Relaxed structures from a DFT study of the etch step HF(g) → F (on 1 Ti) + H (on 1 N) (HF splitting its H-F bond, starting over Ti and N) on bare TiN(100)

They can include metastable forms and reference structures, such as a clean host or a free molecule. Learned potentials proposed many of the starting structures, and made any amorphous part.

A slab (FHN52Ti52), relaxed in r2SCAN+rVV10 with the first 52 atoms held:
106
Lattice="10.77 0 0 0 10.77 0 0 0 22.5" pbc="T T F"
N 0 0 6
Ti 2.071 0.414 6
N 4.142 0.828 6
Ti 6.213 1.243 6
N 8.285 1.657 6
Ti 10.356 2.071 6
N 1.657 2.485 6
Ti 3.728 2.9 6
N 5.799 3.314 6
Ti 7.87 3.728 6
N 9.941 4.142 6
Ti 1.243 4.557 6
N 3.314 4.971 6
Ti 5.385 5.385 6
N 7.456 5.799 6
Ti 9.527 6.213 6
N 0.828 6.628 6
Ti 2.9 7.042 6
N 4.971 7.456 6
Ti 7.042 7.87 6
N 9.113 8.285 6
Ti 0.414 8.699 6
N 2.485 9.113 6
Ti 4.557 9.527 6
N 6.628 9.941 6
Ti 8.699 10.356 6
Ti 0 0 8.112
N 2.071 0.414 8.112
Ti 4.142 0.828 8.112
N 6.213 1.243 8.112
Ti 8.285 1.657 8.112
N 10.356 2.071 8.112
Ti 1.657 2.485 8.112
N 3.728 2.9 8.112
Ti 5.799 3.314 8.112
N 7.87 3.728 8.112
Ti 9.941 4.142 8.112
N 1.243 4.557 8.112
Ti 3.314 4.971 8.112
N 5.385 5.385 8.112
Ti 7.456 5.799 8.112
N 9.527 6.213 8.112
Ti 0.828 6.628 8.112
N 2.9 7.042 8.112
Ti 4.971 7.456 8.112
N 7.042 7.87 8.112
Ti 9.113 8.285 8.112
N 0.414 8.699 8.112
Ti 2.485 9.113 8.112
N 4.557 9.527 8.112
Ti 6.628 9.941 8.112
N 8.699 10.356 8.112
N 0.002 0.001 10.239
Ti 2.075 0.413 10.218
N 4.144 0.827 10.234
Ti 6.213 1.242 10.218
N 8.285 1.652 10.236
Ti 10.355 2.076 10.23
N 1.658 2.484 10.236
Ti 3.728 2.896 10.218
N 5.8 3.313 10.236
Ti 7.874 3.735 10.229
N 9.939 4.148 10.24
Ti 1.235 4.557 10.227
N 3.315 4.969 10.237
Ti 5.392 5.385 10.23
N 7.457 5.802 10.24
Ti 9.524 6.231 10.216
N 0.825 6.626 10.24
Ti 2.89 7.041 10.23
N 4.974 7.457 10.239
Ti 7.071 7.873 10.225
Ti 0.389 8.689 10.224
N 2.48 9.112 10.238
Ti 4.559 9.528 10.217
N 6.627 9.941 10.238
Ti 8.702 10.337 10.216
N 9.115 8.285 10.291
Ti 0.02 0.022 12.234
Ti 4.143 0.828 12.231
Ti 8.273 1.64 12.228
Ti 1.675 2.482 12.232
Ti 5.798 3.296 12.231
Ti 9.954 4.044 12.229
Ti 3.335 4.96 12.233
Ti 7.364 5.784 12.229
Ti 0.923 6.636 12.229
Ti 4.944 7.465 12.23
Ti 2.495 9.131 12.228
Ti 6.601 9.941 12.231
N 7.026 7.869 12.347
N 0.429 8.704 12.347
N 2.078 0.415 12.386
N 6.207 1.243 12.385
N 10.362 2.063 12.403
N 3.73 2.895 12.387
N 7.868 3.724 12.389
N 1.247 4.552 12.386
N 5.381 5.381 12.401
N 2.903 7.046 12.402
N 4.556 9.532 12.386
N 8.692 10.373 12.381
N 9.54 6.156 12.513
Ti 9.093 8.424 12.475
H 9.498 6.363 13.521
F 9.135 8.188 14.321
